Relaxed structures from a DFT study of interstitial Mg in InAl7N8 (Cm)

They can include metastable forms and reference structures, such as a clean host or a free molecule. Learned potentials proposed many of the starting structures, and made any amorphous part.

A periodic cell (Al28In4MgN32, charge +2), relaxed in r2SCAN:
65
Lattice="-5.0701 6.3149 5.4776 5.0701 6.3149 -5.4776 -5.1002 6.3149 -5.4806" pbc="T T T"
Al -0.148 11.168 -8.093
N -0.685 9.472 -7.468
Al -2.6 9.471 -7.282
Al -2.543 12.677 -7.278
Al -2.595 15.786 -7.274
N -0.626 12.701 -7.244
N -2.966 6.308 -5.464
N 1.934 6.344 -5.465
In 0.018 9.471 -5.472
N 2.12 9.472 -5.464
N -2.967 12.636 -5.464
In -5.072 12.665 -5.477
Al 0.011 6.332 -5.424
Al -5.106 9.472 -5.431
N -3.152 9.471 -5.448
N -2.857 15.787 -5.395
Al -2.367 14.138 -4.559
N -0.666 7.782 -4.483
Al -2.541 7.888 -4.546
Al 2.553 7.911 -4.513
N -5.744 7.984 -4.48
N -5.745 10.959 -4.48
Al -2.542 11.055 -4.547
N -0.667 11.161 -4.484
N -5.778 14.348 -4.422
N -5.778 17.225 -4.423
Mg -4.196 15.787 -3.935
N -3.228 4.684 -2.766
N -3.212 7.874 -2.75
N -3.212 11.07 -2.75
N -3.228 14.26 -2.766
Al 0.022 4.758 -2.671
N 1.931 4.766 -2.664
Al -5.109 7.915 -2.746
Al -0.026 7.874 -2.739
N 1.889 7.896 -2.704
Al -5.109 11.027 -2.745
Al -0.026 11.069 -2.741
Al -5.217 14.091 -2.613
N -0.722 6.318 -1.95
N -5.756 9.471 -1.98
Al -2.622 9.472 -1.983
N -0.72 12.625 -1.951
N -0.697 9.472 -1.921
Al -2.459 3.158 -1.78
N -0.56 3.156 -1.806
Al -2.607 6.302 -1.842
Al -7.61 12.581 -1.8
N -5.693 12.557 -1.766
Al -2.604 12.641 -1.842
Al -0.917 9.471 -0.11
N -3.136 6.284 0.014
In -5.072 9.471 -0.021
N -2.846 9.472 -0.015
In -10.141 12.594 0
Al -5.059 6.296 0.052
Al -7.437 11.12 0.919
Al -2.517 4.717 0.966
N -5.589 7.765 1.042
Al -2.608 7.809 1.01
Al -2.609 11.134 1.01
N -5.589 11.178 1.043
N -3.18 4.733 2.775
Al -5.047 7.871 2.805
N -3.138 7.861 2.814

A periodic cell (Al28In4MgN32), relaxed in r2SCAN:
65
Lattice="-5.0701 6.3149 5.4776 5.0701 6.3149 -5.4776 -5.1002 6.3149 -5.4806" pbc="T T T"
Al -0.127 11.217 -8.056
N -0.665 9.473 -7.467
Al -2.591 9.472 -7.298
Al -2.556 12.676 -7.292
Al -2.781 15.788 -7.316
N -0.64 12.732 -7.232
N -3.137 9.471 -5.46
In 0.021 9.473 -5.459
In -5.071 12.64 -5.493
N -2.974 12.632 -5.482
N 1.957 6.318 -5.445
Al -5.092 9.471 -5.413
N 2.126 9.471 -5.433
N -3.109 15.785 -5.411
Al -2.534 7.879 -4.551
Al -2.434 14.158 -4.575
N -0.661 7.747 -4.529
Al 2.566 7.904 -4.481
N -5.726 7.982 -4.471
N -5.728 10.964 -4.48
Al -2.539 11.062 -4.548
N -0.665 11.195 -4.527
N -5.664 14.302 -4.376
N -5.659 17.276 -4.371
Mg -4.21 15.789 -3.756
N -3.19 7.866 -2.773
Al -0.077 7.856 -2.772
N -3.197 11.073 -2.765
Al -0.079 11.087 -2.771
N -3.211 4.678 -2.717
Al 0.014 4.734 -2.714
N 1.938 4.759 -2.686
N 1.808 7.845 -2.721
Al -5.12 7.992 -2.684
Al -5.127 10.96 -2.699
N -3.218 14.264 -2.714
Al -5.2 14.045 -2.582
N -6.09 9.48 -2.177
N -0.727 6.298 -1.965
N -0.677 9.47 -1.972
N -0.728 12.641 -1.953
N -0.542 3.156 -1.782
Al -2.603 6.316 -1.837
Al -2.711 9.467 -1.819
N -5.708 12.528 -1.757
Al -7.626 12.582 -1.817
Al -2.605 12.626 -1.833
Al -2.428 3.156 -1.737
In -4.995 9.451 -0.224
Al -0.634 9.477 -0.122
N -3.112 6.312 0.031
In -10.133 12.622 -0.007
N -8.036 12.622 -0.006
Al -5.057 6.388 0.057
N -2.476 9.481 0.069
Al -5.056 12.559 0.056
Al -7.493 11.094 0.897
Al -2.507 4.725 0.994
Al -2.498 7.865 0.994
N -5.67 11.11 1.032
Al -2.492 11.086 0.999
N -5.688 7.817 1.051
N -3.264 4.786 2.755
Al -5.06 7.889 2.771
N -3.133 7.871 2.791

A periodic cell (Al28In4MgN32, charge +1, atomic moments summing to 0.6 μB), relaxed in r2SCAN:
65
Lattice="-5.0701 6.3149 5.4776 5.0701 6.3149 -5.4776 -5.1002 6.3149 -5.4806" pbc="T T T"
Al -0.082 11.034 -8.142
N -0.758 9.449 -7.427
Al -2.828 15.623 -7.421
Al -2.64 9.508 -7.309
Al -2.529 12.6 -7.309
N -0.616 12.64 -7.28
N 1.967 6.308 -5.466
N -3.165 9.466 -5.461
In -0.003 9.47 -5.476
In -5.062 12.615 -5.501
N -2.958 12.646 -5.482
N -3.169 15.848 -5.475
Al 0.059 6.319 -5.395
Al -5.114 9.469 -5.448
N 2.108 9.467 -5.419
Al -0.035 12.65 -5.432
Al -2.522 11.058 -4.553
N -0.682 7.768 -4.488
Al -2.555 7.879 -4.536
Al 2.561 7.877 -4.536
N -5.738 7.999 -4.473
N -5.727 10.938 -4.474
N -0.65 11.171 -4.476
Al -2.539 14.239 -4.543
N -5.695 14.287 -4.443
N -5.702 17.274 -4.433
N 1.823 7.759 -2.776
Al -5.018 10.982 -2.761
Al -0.06 4.748 -2.736
N 1.87 4.755 -2.739
Al -0.074 7.829 -2.747
Al -5.14 7.918 -2.714
N -3.203 7.913 -2.712
N -3.131 11.032 -2.749
Al -0.017 11.084 -2.736
Al -5.093 14.21 -2.703
N -3.181 14.231 -2.707
N -3.257 4.713 -2.562
N -0.758 6.299 -1.952
N -5.977 9.464 -2.015
N -0.7 12.648 -1.984
Al -2.455 9.474 -1.851
Al -7.726 12.82 -1.924
Al -2.512 3.139 -1.763
N -0.604 3.169 -1.807
Al -2.632 6.335 -1.768
N -0.518 9.463 -1.847
N -5.736 12.595 -1.801
Al -2.582 12.628 -1.849
Mg -6.701 11.003 -0.873
In -4.864 9.451 -0.024
N -2.736 9.458 0.003
Al -0.066 9.471 0.047
N -8.043 12.581 -0.03
N -3.145 6.325 0.073
Al -2.462 7.892 0.946
Al -2.505 4.736 0.98
N -5.735 7.832 0.979
Al -2.482 11.051 0.957
N -5.869 11.16 1.015
Al -7.789 11.064 1.181
Al -5.138 7.923 2.725
N -3.227 7.981 2.7
N -3.156 4.783 2.818
In -5.068 6.319 5.456

A periodic cell (Al56In8MgN64, charge +2), relaxed in r2SCAN:
129
Lattice="-10.1702 -6.3149 -0.003 10.1702 -6.3149 0.003 0.0301 -6.3149 10.9582" pbc="T T T"
N -2.95 -9.472 0.006
Al -0.014 -9.472 0.031
N 1.946 -9.472 0.023
In -10.129 -6.339 -0.001
Al -5.073 -6.301 0.011
N -3.136 -6.317 0.017
In 0.041 -6.29 0.002
Al 5.098 -6.327 0.014
N 7.034 -6.312 0.02
N 2.191 -3.158 0.073
Al -7.464 -7.818 0.897
Al 2.707 -4.812 0.9
Al -2.524 -11.037 0.954
N -0.641 -10.955 1.009
Al 2.57 -11.034 0.95
N -0.641 -7.988 1.009
Al -2.524 -7.907 0.954
Al 2.57 -7.91 0.95
N -5.638 -7.752 1.015
N 4.469 -7.791 1.008
Al 7.568 -7.812 1.018
N 4.532 -4.877 1.018
N -5.701 -4.837 1.005
Al -2.603 -4.818 1.015
N -0.68 -4.6 1.064
N -0.679 -1.715 1.063
Mg 0.887 -3.158 1.548
N -8.327 -7.944 2.703
N 1.843 -4.686 2.706
Al -5.06 -11.067 2.762
N -3.162 -11.059 2.767
Al 5.057 -11.073 2.774
Al 0.002 -11.006 2.751
N 1.916 -11.038 2.755
Al -5.061 -7.876 2.763
N -3.162 -7.885 2.767
Al 0.002 -7.94 2.751
N 1.916 -7.907 2.755
Al 5.057 -7.871 2.774
N 6.987 -7.862 2.799
N -3.184 -4.767 2.796
Al -0.131 -14.089 2.877
Al -0.131 -4.857 2.877
N -0.701 -9.473 3.526
N -5.813 -6.332 3.512
N 4.358 -6.297 3.514
N -0.69 -3.158 3.498
Al 2.475 -12.632 3.647
Al 2.475 -6.312 3.647
Al -2.528 -12.59 3.689
N -0.61 -12.552 3.716
Al -7.548 -9.472 3.689
N -5.656 -9.472 3.653
Al -2.582 -9.472 3.659
Al 2.591 -9.472 3.661
N 4.513 -9.472 3.668
Al 7.553 -9.472 3.677
Al -2.528 -6.354 3.688
N -0.61 -6.393 3.716
In 0.009 -15.787 5.499
N -2.981 -12.635 5.494
N 1.929 -12.631 5.495
In 5.078 -12.627 5.479
N -8.055 -9.472 5.479
Al -5.097 -9.472 5.515
N -3.149 -9.472 5.502
In 0.014 -9.472 5.484
N 2.123 -9.472 5.484
Al 5.068 -9.472 5.523
N 7.03 -9.472 5.512
N -2.981 -6.31 5.494
N 1.93 -6.313 5.495
In 5.078 -6.317 5.479
Al -0.011 -12.61 5.553
Al -0.011 -6.334 5.553
Al -2.532 -14.205 6.441
Al 2.548 -14.207 6.432
Al -7.623 -11.051 6.429
Al -2.538 -11.061 6.416
Al 7.638 -11.054 6.444
Al 2.556 -11.041 6.44
Al -2.538 -7.883 6.416
Al 2.556 -7.902 6.439
N -0.651 -14.089 6.497
N -0.663 -11.156 6.5
N -5.752 -10.935 6.476
N 4.432 -10.937 6.494
N -5.752 -8.009 6.476
N 4.432 -8.006 6.494
N -0.662 -7.788 6.501
N -0.651 -4.855 6.497
N -3.155 -14.227 8.244
Al 0.007 -14.189 8.244
N 1.924 -14.189 8.24
Al 5.059 -14.207 8.214
N -8.247 -11.07 8.237
Al -5.111 -11.052 8.211
N -3.206 -11.065 8.21
Al 0 -11.07 8.229
Al 10.177 -11.07 8.247
Al 5.102 -11.029 8.229
N 7.015 -11.033 8.247
N -3.206 -7.88 8.21
Al 0.001 -7.875 8.229
Al 5.101 -7.914 8.229
N 1.91 -11.056 8.254
N 1.91 -7.888 8.254
N -0.688 -12.619 9.019
N -5.758 -9.472 8.994
Al -2.602 -9.473 8.96
N -0.68 -9.473 9.045
N 4.416 -9.472 8.987
N -0.688 -6.326 9.019
Al -2.47 -15.787 9.133
N -0.548 -15.787 9.144
Al 2.505 -15.787 9.127
Al -7.56 -12.632 9.114
N -5.642 -12.635 9.138
Al -2.576 -12.637 9.118
Al 2.61 -12.627 9.117
N 4.529 -12.623 9.141
Al 7.595 -12.623 9.122
Al 2.529 -9.472 9.154
In -5.028 -9.472 10.935
N -2.821 -9.472 10.939
Al -0.893 -9.472 10.853
In 5.133 -9.472 10.939
N 2.178 -12.651 10.957
N -7.992 -12.609 10.954

A periodic cell (Al56In8MgN64), relaxed in r2SCAN:
129
Lattice="-10.1702 -6.3149 -0.003 10.1702 -6.3149 0.003 0.0301 -6.3149 10.9582" pbc="T T T"
N -2.967 -9.472 0.008
Al -0.059 -9.472 0.036
N 1.87 -9.474 0.015
Al 5.095 -6.399 0.011
N -3.125 -6.294 0.032
N 7.042 -6.335 0.034
Al -5.075 -6.222 0.007
N 2.206 -3.157 0.086
N -2.6 -3.144 0.096
Al -2.549 -11.049 0.949
Al 2.548 -11.017 0.944
Al -2.548 -7.893 0.949
Al 2.566 -7.936 0.933
Al -7.454 -7.792 0.898
Al 2.715 -4.835 0.9
N -0.67 -10.954 1.015
N -0.669 -7.99 1.014
N 4.435 -7.851 0.991
Al 7.632 -7.848 1.022
N -5.625 -7.726 1.002
N 4.543 -4.906 1.006
N -5.769 -4.808 1.021
Al -2.546 -4.771 1.013
N -0.58 -4.623 1.087
N -0.576 -1.686 1.092
Mg 0.94 -3.156 1.597
Al 5.055 -11.053 2.743
N -8.29 -7.943 2.731
Al -0.01 -7.941 2.748
Al 5.06 -7.898 2.732
N 1.879 -4.687 2.732
N -3.168 -11.063 2.769
Al -0.016 -11.004 2.753
N 1.891 -11.033 2.762
Al -5.065 -7.862 2.758
N -3.169 -7.881 2.769
N 1.901 -7.913 2.754
N 7 -7.863 2.799
N -3.172 -4.766 2.795
Al 5.107 -4.769 2.76
Al -0.097 -14.078 2.889
Al -0.101 -4.865 2.885
N -0.717 -9.47 3.526
N -5.807 -6.312 3.504
N 4.365 -6.323 3.5
N -0.672 -3.157 3.506
N -5.643 -9.475 3.647
Al 2.487 -6.326 3.648
Al -2.53 -12.598 3.686
N -0.611 -12.551 3.722
Al 2.487 -12.619 3.651
Al -7.526 -9.473 3.715
Al -2.598 -9.471 3.658
Al 2.587 -9.473 3.659
N 4.509 -9.472 3.676
Al 7.563 -9.472 3.671
N -0.608 -6.394 3.72
Al -2.529 -6.348 3.686
In 0.012 -15.788 5.511
N -2.978 -12.634 5.488
N 1.931 -12.633 5.498
In 5.086 -12.62 5.471
N -8.054 -9.473 5.498
Al -5.094 -9.473 5.524
N -3.147 -9.472 5.497
In 0.011 -9.472 5.481
N 2.123 -9.471 5.486
Al 5.06 -9.471 5.522
N 7.021 -9.473 5.51
N -2.975 -6.314 5.492
N 1.932 -6.312 5.497
In 5.082 -6.321 5.472
Al -0.011 -12.612 5.554
Al -0.012 -6.334 5.555
Al -2.551 -14.201 6.439
Al -2.538 -11.056 6.424
Al 7.621 -11.058 6.442
Al 2.55 -11.043 6.445
Al -2.542 -7.892 6.433
Al 2.551 -7.901 6.445
Al 2.554 -14.212 6.458
N -0.676 -14.089 6.485
N -0.658 -11.159 6.492
Al -7.612 -11.046 6.458
N -5.741 -10.952 6.465
N 4.427 -10.936 6.495
N -5.746 -7.99 6.453
N 4.427 -8.007 6.495
N -0.662 -7.786 6.495
N -0.675 -4.856 6.486
N -3.17 -14.222 8.247
Al -0.049 -14.167 8.237
Al 5.029 -14.25 8.234
N 1.834 -14.147 8.228
N -8.333 -11.109 8.226
N -3.202 -11.07 8.186
Al -0.021 -11.056 8.231
Al 10.123 -11.093 8.241
Al 5.085 -11.039 8.235
N -3.217 -7.886 8.201
Al -0.021 -7.891 8.231
Al 5.084 -7.902 8.236
N 1.902 -11.053 8.257
Al -5.126 -10.998 8.253
N 7 -11.039 8.25
N 1.9 -7.891 8.256
N -6.036 -9.459 8.78
N -0.718 -12.604 9.021
N -0.673 -9.473 9.034
N 4.409 -9.472 8.983
N -0.722 -6.342 9.018
Al -2.5 -15.787 9.133
N -0.58 -15.787 9.136
Al 2.363 -15.784 9.086
Al 7.565 -12.651 9.125
Al -7.578 -12.625 9.112
N -5.665 -12.632 9.129
Al -2.602 -12.611 9.121
Al 2.593 -12.634 9.115
N 4.509 -12.627 9.132
Al -2.729 -9.482 9.12
Al 2.52 -9.472 9.156
In -5.015 -9.511 10.745
In -10.105 -12.634 10.946
N -8.003 -12.6 10.949
Al -0.759 -9.467 10.855
In 5.109 -9.472 10.945
N 2.175 -12.664 10.953
In 0.069 -12.624 10.952

A periodic cell (Al28In4MgN32, charge +2), relaxed in HSE06:
65
Lattice="-5.0701 6.3149 5.4776 5.0701 6.3149 -5.4776 -5.1002 6.3149 -5.4806" pbc="T T T"
Al -0.155 11.171 -8.086
N -0.682 9.471 -7.463
Al -2.601 9.472 -7.291
Al -2.539 12.678 -7.28
Al -2.596 15.787 -7.267
N -0.621 12.708 -7.239
N -2.965 6.305 -5.463
N 1.941 6.344 -5.462
N -3.151 9.472 -5.458
In 0.016 9.472 -5.475
N 2.116 9.472 -5.467
N -2.964 12.638 -5.464
In -5.067 12.666 -5.475
Al 0.016 6.333 -5.422
Al -5.104 9.471 -5.429
N -2.851 15.786 -5.388
Al -2.541 7.891 -4.55
Al -2.36 14.138 -4.554
N -0.664 7.784 -4.485
Al 2.551 7.914 -4.508
N -5.745 7.979 -4.485
N -5.745 10.964 -4.486
Al -2.54 11.052 -4.55
N -0.663 11.159 -4.483
N -5.775 14.341 -4.423
N -5.775 17.233 -4.421
Mg -4.197 15.786 -3.943
N -3.234 4.682 -2.767
N -3.214 7.863 -2.755
N -3.215 11.079 -2.755
N -3.235 14.261 -2.767
Al 0.022 4.758 -2.67
N 1.931 4.77 -2.669
Al -5.112 7.921 -2.749
Al -0.032 7.877 -2.737
N 1.886 7.898 -2.699
Al -5.112 11.024 -2.749
Al -0.033 11.067 -2.734
Al -5.226 14.086 -2.61
N -5.754 9.472 -1.969
Al -2.631 9.471 -2.004
N -0.716 6.318 -1.943
N -0.707 9.471 -1.914
N -0.72 12.626 -1.942
Al -2.459 3.156 -1.784
N -0.561 3.157 -1.803
Al -2.602 6.299 -1.842
N -5.695 12.55 -1.762
Al -7.613 12.58 -1.803
Al -2.605 12.643 -1.842
Al -0.924 9.472 -0.101
N -3.128 6.284 0.014
In -5.067 9.472 -0.021
N -2.855 9.472 -0.034
In -10.138 12.592 0.003
Al -5.053 6.295 0.057
Al -7.43 11.121 0.923
Al -2.519 4.715 0.969
N -5.582 7.769 1.041
Al -2.608 7.816 1.007
Al -2.607 11.128 1.007
N -5.582 11.174 1.04
N -3.185 4.73 2.777
Al -5.049 7.87 2.809
N -3.14 7.859 2.809

A periodic cell (Al28In4MgN32), relaxed in HSE06:
65
Lattice="-5.0701 6.3149 5.4776 5.0701 6.3149 -5.4776 -5.1002 6.3149 -5.4806" pbc="T T T"
Al -0.128 11.218 -8.058
N -0.663 9.473 -7.465
Al -2.592 9.472 -7.296
Al -2.555 12.676 -7.291
Al -2.781 15.788 -7.314
N -0.637 12.733 -7.226
N -3.137 9.471 -5.46
In 0.023 9.472 -5.466
In -5.062 12.647 -5.496
N -2.97 12.633 -5.48
Al 0.019 6.247 -5.415
N 1.96 6.319 -5.443
Al -5.093 9.472 -5.414
N 2.121 9.472 -5.433
N -3.079 15.785 -5.403
Al -2.422 14.157 -4.574
N -0.658 7.755 -4.53
Al -2.532 7.881 -4.55
Al 2.567 7.907 -4.477
N -5.723 7.974 -4.486
N -5.725 10.973 -4.492
Al -2.535 11.06 -4.546
N -0.66 11.187 -4.528
N -5.666 14.297 -4.377
N -5.663 17.28 -4.374
Mg -4.203 15.789 -3.773
N -3.191 7.856 -2.778
Al -0.083 7.856 -2.769
N -3.198 11.081 -2.771
Al -0.084 11.087 -2.767
N -3.213 4.676 -2.716
Al 0.014 4.736 -2.714
N 1.939 4.759 -2.681
N 1.805 7.844 -2.718
Al -5.122 7.989 -2.696
Al -5.129 10.961 -2.707
N -3.217 14.266 -2.715
Al -5.2 14.043 -2.583
N -6.094 9.478 -2.19
N -0.727 6.296 -1.959
N -0.674 9.47 -1.963
N -0.728 12.643 -1.952
N -0.543 3.156 -1.785
Al -2.603 6.315 -1.835
Al -2.736 9.467 -1.813
N -5.706 12.527 -1.752
Al -7.626 12.582 -1.816
Al -2.604 12.627 -1.832
Al -2.43 3.156 -1.739
In -5.021 9.459 -0.232
Al -0.666 9.475 -0.117
N -3.109 6.311 0.034
In -10.127 12.616 -0.012
N -8.035 12.622 -0.005
Al -5.052 6.383 0.064
N -2.493 9.478 0.083
Al -7.485 11.096 0.899
Al -2.505 4.723 0.999
N -5.672 7.829 1.039
Al -2.506 7.866 1.001
N -5.66 11.104 1.027
Al -2.502 11.083 1.004
N -3.267 4.787 2.758
Al -5.059 7.888 2.769
N -3.132 7.87 2.796

A periodic cell (Al28In4MgN32, charge +1, net moment 1 μB), relaxed in HSE06:
65
Lattice="-5.0701 6.3149 5.4776 5.0701 6.3149 -5.4776 -5.1002 6.3149 -5.4806" pbc="T T T"
Al -0.155 11.169 -8.09
N -0.691 9.472 -7.46
Al -2.606 9.472 -7.286
Al -2.541 12.678 -7.28
Al -2.599 15.786 -7.269
N -0.624 12.705 -7.239
N -2.962 6.307 -5.467
N 1.935 6.347 -5.465
N -3.151 9.471 -5.45
In 0.021 9.472 -5.473
N 2.124 9.472 -5.462
N -2.962 12.636 -5.467
In -5.071 12.671 -5.474
In -5.07 18.902 -5.474
Al 0.009 6.329 -5.424
Al -5.107 9.472 -5.431
N -2.853 15.787 -5.389
Al -2.364 14.135 -4.553
N -0.663 7.783 -4.485
Al -2.539 7.886 -4.549
Al 2.557 7.911 -4.51
N -5.74 7.982 -4.482
N -5.74 10.961 -4.482
Al -2.539 11.057 -4.549
N -0.664 11.16 -4.485
N -5.779 14.348 -4.418
N -5.779 17.225 -4.418
Mg -4.197 15.787 -3.934
N -3.23 4.682 -2.762
N -3.214 7.871 -2.755
N -3.214 11.072 -2.755
N -3.23 14.262 -2.762
Al 0.018 4.755 -2.671
N 1.929 4.769 -2.665
Al -5.113 7.918 -2.744
Al -0.031 7.872 -2.74
N 1.887 7.896 -2.703
Al -5.114 11.025 -2.744
Al -0.031 11.071 -2.74
Al -5.226 14.089 -2.612
N -5.767 9.471 -1.979
Al -2.627 9.472 -1.986
N -0.724 6.315 -1.947
N -0.705 9.472 -1.939
N -0.724 12.628 -1.947
Al -2.46 3.157 -1.777
N -0.561 3.157 -1.802
Al -2.607 6.302 -1.843
Al -7.611 12.58 -1.803
N -5.693 12.553 -1.762
Al -2.607 12.641 -1.843
Al -0.893 9.472 -0.123
N -3.135 6.282 0.013
In -5.058 9.472 -0.022
N -2.826 9.471 -0.026
Al -5.061 6.299 0.054
Al -7.434 11.124 0.924
Al -2.513 4.718 0.968
N -5.59 7.766 1.044
Al -2.608 7.814 1.007
Al -2.608 11.129 1.007
N -5.59 11.178 1.044
N -3.183 4.733 2.775
Al -5.052 7.873 2.806
N -3.141 7.859 2.813

A periodic cell (Al28In4MgN32, charge +1, net moment 1 μB), relaxed in HSE06:
65
Lattice="-5.0701 6.3149 5.4776 5.0701 6.3149 -5.4776 -5.1002 6.3149 -5.4806" pbc="T T T"
Al -0.083 11.034 -8.146
N -0.754 9.451 -7.421
Al -2.83 15.623 -7.419
Al -2.639 9.505 -7.314
Al -2.528 12.602 -7.313
N -0.616 12.639 -7.284
N 1.971 6.317 -5.463
N -3.163 9.466 -5.466
In -0.001 9.469 -5.476
In -5.064 12.614 -5.499
N -2.965 12.647 -5.487
N -3.171 15.844 -5.472
Al 0.059 6.311 -5.399
Al -5.113 9.473 -5.445
N 2.102 9.469 -5.421
Al -0.036 12.652 -5.434
Al -2.52 11.06 -4.558
N -0.676 7.768 -4.493
Al -2.55 7.881 -4.538
Al 2.564 7.884 -4.534
N -5.733 7.999 -4.472
N -5.724 10.942 -4.471
N -0.646 11.167 -4.481
Al -2.537 14.238 -4.544
N -5.691 14.284 -4.449
N -5.704 17.278 -4.439
N 1.823 7.762 -2.776
Al -5.017 10.983 -2.757
N -3.128 11.03 -2.754
Al -0.063 4.748 -2.732
N 1.872 4.754 -2.739
Al -0.076 7.828 -2.749
Al -5.136 7.919 -2.713
N -3.197 7.913 -2.715
Al -0.019 11.085 -2.738
Al -5.093 14.213 -2.706
N -3.177 14.229 -2.705
N -3.258 4.714 -2.565
N -5.972 9.462 -2.001
N -0.696 12.647 -1.975
N -0.754 6.3 -1.944
Al -7.722 12.815 -1.923
Al -2.512 3.142 -1.764
N -0.604 3.165 -1.804
Al -2.631 6.335 -1.767
Al -2.461 9.475 -1.847
N -0.523 9.462 -1.848
N -5.735 12.6 -1.804
Al -2.583 12.623 -1.848
Mg -6.709 11.007 -0.873
N -2.744 9.448 0.007
In -4.87 9.456 -0.023
Al -0.065 9.472 0.046
N -8.054 12.587 -0.027
N -3.145 6.323 0.072
Al -2.503 4.736 0.98
N -5.732 7.833 0.978
Al -2.459 7.884 0.951
Al -2.487 11.05 0.952
N -5.872 11.155 1.018
Al -7.794 11.065 1.178
Al -5.138 7.919 2.726
N -3.226 7.975 2.703
N -3.158 4.781 2.815
In -5.075 6.322 5.461

A periodic cell (Al28In4MgN32, charge +2), relaxed in DD-RSH-CAM:
65
Lattice="-5.0701 6.3149 5.4776 5.0701 6.3149 -5.4776 -5.1002 6.3149 -5.4806" pbc="T T T"
Al -0.155 11.166 -8.09
N -0.683 9.471 -7.464
Al -2.603 9.472 -7.293
Al -2.537 12.676 -7.28
Al -2.592 15.787 -7.266
N -0.62 12.703 -7.242
N -2.963 6.306 -5.464
N 1.941 6.344 -5.46
N -3.149 9.472 -5.458
In 0.014 9.472 -5.474
N 2.117 9.472 -5.465
N -2.961 12.637 -5.465
In -5.069 12.664 -5.475
Al 0.015 6.334 -5.422
Al -5.105 9.471 -5.427
N -2.844 15.786 -5.385
Al -2.539 7.89 -4.55
Al -2.361 14.136 -4.554
N -0.664 7.782 -4.483
Al 2.552 7.916 -4.507
N -5.745 7.982 -4.482
N -5.745 10.961 -4.483
Al -2.538 11.053 -4.55
N -0.663 11.162 -4.481
N -5.776 14.344 -4.424
N -5.776 17.23 -4.422
Mg -4.193 15.786 -3.946
N -3.233 4.681 -2.767
N -3.214 7.864 -2.755
N -3.215 11.078 -2.755
N -3.234 14.262 -2.768
Al 0.02 4.758 -2.674
N 1.929 4.771 -2.67
Al -5.112 7.921 -2.748
Al -0.033 7.877 -2.737
N 1.887 7.898 -2.697
Al -5.112 11.024 -2.748
Al -0.034 11.067 -2.734
Al -5.226 14.091 -2.614
N -5.752 9.472 -1.971
Al -2.629 9.471 -2.003
N -0.716 6.317 -1.946
N -0.71 9.471 -1.911
N -0.72 12.626 -1.945
Al -2.46 3.156 -1.781
N -0.562 3.157 -1.804
Al -2.601 6.3 -1.843
Al -7.611 12.582 -1.802
N -5.694 12.555 -1.766
Al -2.605 12.642 -1.842
Al -0.928 9.472 -0.099
N -3.128 6.284 0.016
In -5.073 9.472 -0.018
N -2.854 9.472 -0.033
In -10.14 12.593 0.003
Al -5.054 6.295 0.058
Al -7.431 11.122 0.922
Al -2.517 4.713 0.97
N -5.585 7.765 1.04
Al -2.606 7.816 1.007
Al -2.605 11.127 1.007
N -5.585 11.178 1.039
N -3.184 4.73 2.779
Al -5.051 7.87 2.806
N -3.142 7.859 2.807

A periodic cell (Al28In4MgN32), relaxed in DD-RSH-CAM:
65
Lattice="-5.0701 6.3149 5.4776 5.0701 6.3149 -5.4776 -5.1002 6.3149 -5.4806" pbc="T T T"
Al -0.125 11.206 -8.068
N -0.663 9.472 -7.463
Al -2.592 9.472 -7.295
Al -2.554 12.678 -7.287
Al -2.773 15.787 -7.316
N -0.635 12.722 -7.237
N -3.136 9.471 -5.459
In 0.02 9.472 -5.463
In -5.062 12.644 -5.491
N -2.968 12.638 -5.478
Al 0.019 6.257 -5.419
N 1.961 6.32 -5.445
Al -5.096 9.471 -5.412
N 2.121 9.472 -5.439
N -3.03 15.786 -5.4
Al -2.405 14.158 -4.575
N -0.658 7.756 -4.524
Al -2.531 7.878 -4.547
Al 2.566 7.91 -4.48
N -5.725 7.975 -4.484
N -5.727 10.97 -4.488
Al -2.533 11.064 -4.546
N -0.66 11.187 -4.523
N -5.669 14.301 -4.383
N -5.667 17.274 -4.381
Mg -4.19 15.788 -3.8
N -3.193 7.857 -2.777
Al -0.084 7.86 -2.763
N -3.197 11.083 -2.773
Al -0.085 11.083 -2.762
N -3.214 4.675 -2.725
Al 0.013 4.74 -2.712
N 1.937 4.761 -2.675
N 1.805 7.844 -2.718
Al -5.123 7.985 -2.699
Al -5.127 10.962 -2.706
N -3.216 14.268 -2.724
Al -5.195 14.054 -2.592
N -6.088 9.476 -2.19
N -0.726 6.299 -1.955
N -0.727 12.643 -1.951
N -0.684 9.471 -1.948
N -0.545 3.157 -1.786
Al -2.603 6.315 -1.838
Al -2.758 9.469 -1.805
N -5.705 12.537 -1.761
Al -7.623 12.58 -1.811
Al -2.604 12.627 -1.836
Al -2.433 3.157 -1.745
In -5.032 9.464 -0.234
Al -0.712 9.473 -0.108
N -3.109 6.309 0.032
In -10.129 12.616 -0.009
N -8.035 12.619 -0.002
Al -5.052 6.373 0.059
N -2.52 9.475 0.097
Al -7.471 11.097 0.899
Al -2.505 4.719 0.996
N -5.656 7.819 1.037
Al -2.511 7.859 1.01
N -5.65 11.119 1.03
Al -2.509 11.087 1.012
N -3.266 4.785 2.759
Al -5.059 7.886 2.769
N -3.133 7.868 2.802
